Relaxed surfaces of Ti3O4 (I4/mmm)

Miller indices refer to the conventional cell with roughly a = 4.1 Å, c = 8.2 Å. A slab's termination, or an adsorbate's site, needn't be the most stable one. Unless it was free, the lattice is the bulk crystal's, which may come from another functional.

A (001) slab (8 O and 6 Ti atoms), relaxed in RPBE with the first 7 atoms held:
14
Lattice="4.1848 0 0 0 4.1848 0 0 0 20.9437" pbc="T T F"
Ti 0 0 9.461
O 2.092 0 9.461
O 0 2.092 9.461
Ti 2.092 0 11.527
Ti 0 2.092 11.527
O 2.092 2.092 11.483
O 0 0 11.572
O 0 0 7.132
O 2.092 2.092 7.1
Ti 2.092 0 7.555
Ti 0 2.092 7.555
O 2.092 0 13.518
O 0 2.092 13.518
Ti 2.092 2.092 13.492

A (001) slab (8 O and 6 Ti atoms), relaxed in RPBE with the first 7 atoms held:
14
Lattice="4.1848 0 0 0 4.1848 0 0 0 20.9437" pbc="T T F"
O 2.092 2.092 5.85
O 0 0 5.882
Ti 2.092 0 6.305
Ti 0 2.092 6.305
Ti 0 0 8.211
O 2.092 0 8.211
O 0 2.092 8.211
O 0 0 10.31
O 2.092 2.092 10.32
Ti 2.092 0 10.483
Ti 0 2.092 10.483
O 2.092 0 12.425
O 0 2.092 12.425
Ti 2.092 2.092 12.364

A (001) slab (8 O and 6 Ti atoms), relaxed in RPBE with the first 7 atoms held:
14
Lattice="4.1848 0 0 0 4.1848 0 0 0 20.9437" pbc="T T F"
O 2.092 0 6.175
O 0 2.092 6.175
Ti 2.092 2.092 6.201
O 0 0 8.122
Ti 2.092 0 8.166
Ti 0 2.092 8.166
O 2.092 2.092 8.211
O 2.092 0 10.273
O 0 2.092 10.273
Ti 0 0 10.407
Ti 2.092 0 12.201
Ti 0 2.092 12.201
O 0 0 12.637
O 2.092 2.092 12.657

A (001) slab with H added as an adsorbate (1 H, 16 O and 12 Ti atoms), relaxed in RPBE with the first 14 atoms held:
29
Lattice="4.1848 4.1848 0 -4.1848 4.1848 0 0 0 20.9437" pbc="T T F"
Ti -2.092 2.092 6.201
O 0 2.092 6.175
Ti 2.092 2.092 6.201
O -2.092 4.185 6.175
O 2.092 4.185 6.175
O 0 6.277 6.175
O 0 0 8.122
O 0 4.185 8.122
O -2.092 2.092 8.211
Ti 0 2.092 8.166
O 2.092 2.092 8.211
Ti -2.092 4.185 8.166
Ti 2.092 4.185 8.166
Ti 0 6.277 8.166
O 0.002 2.093 10.274
O -2.091 4.185 10.27
O 2.092 4.185 10.26
O 0.002 6.277 10.274
Ti -4.139 4.185 10.391
Ti -0.046 4.185 10.385
Ti 0 2.089 12.201
Ti 2.105 4.185 12.182
Ti 0 6.28 12.201
Ti -2.086 4.185 12.445
O 2.095 2.136 12.555
O 0.037 4.185 12.553
O 4.165 4.185 12.567
O 2.095 6.234 12.555
H -2.074 4.185 14.205

A (001) slab with H added as an adsorbate (1 H, 16 O and 12 Ti atoms), relaxed in RPBE with the first 14 atoms held:
29
Lattice="4.1848 4.1848 0 -4.1848 4.1848 0 0 0 20.9437" pbc="T T F"
O -2.092 2.092 5.85
O 2.092 2.092 5.85
O 0 0 5.882
O 0 4.185 5.882
Ti 0 2.092 6.305
Ti -2.092 4.185 6.305
Ti 2.092 4.185 6.305
Ti 0 6.277 6.305
Ti 0 0 8.211
O 0 2.092 8.211
O -2.092 4.185 8.211
Ti 0 4.185 8.211
O 2.092 4.185 8.211
O 0 6.277 8.211
O -2.092 2.092 10.197
O 0 0 10.313
O 0 4.185 10.313
Ti -0.082 2.092 10.522
O 2.092 2.092 10.478
Ti -2.092 4.103 10.522
Ti 2.092 4.266 10.522
Ti 0.082 6.277 10.522
Ti -2.092 2.092 12.344
O 0.055 2.092 12.418
O 2.092 4.129 12.418
O -2.092 4.24 12.418
O -0.055 6.277 12.418
Ti 2.092 2.092 12.708
H 2.092 2.092 14.426

A (001) slab (16 O and 12 Ti atoms), relaxed in RPBE with the first 14 atoms held:
28
Lattice="4.1848 4.1848 0 -4.1848 4.1848 0 0 0 20.9437" pbc="T T F"
O -2.092 2.092 5.85
O 2.092 2.092 5.85
O 0 0 5.882
O 0 4.185 5.882
Ti 0 2.092 6.305
Ti -2.092 4.185 6.305
Ti 2.092 4.185 6.305
Ti 0 6.277 6.305
Ti 0 0 8.211
O 0 2.092 8.211
O -2.092 4.185 8.211
Ti 0 4.185 8.211
O 2.092 4.185 8.211
O 0 6.277 8.211
O -2.092 2.092 10.212
O 0 0 10.307
O 0 4.185 10.307
O 2.092 2.092 10.415
Ti -0.066 2.092 10.462
Ti -2.092 4.118 10.462
Ti 2.092 4.251 10.462
Ti 0.066 6.277 10.462
Ti -2.092 2.092 12.32
O 0.028 2.092 12.405
Ti 2.092 2.092 12.385
O -2.092 4.213 12.405
O 2.092 4.157 12.405
O -0.028 6.277 12.405
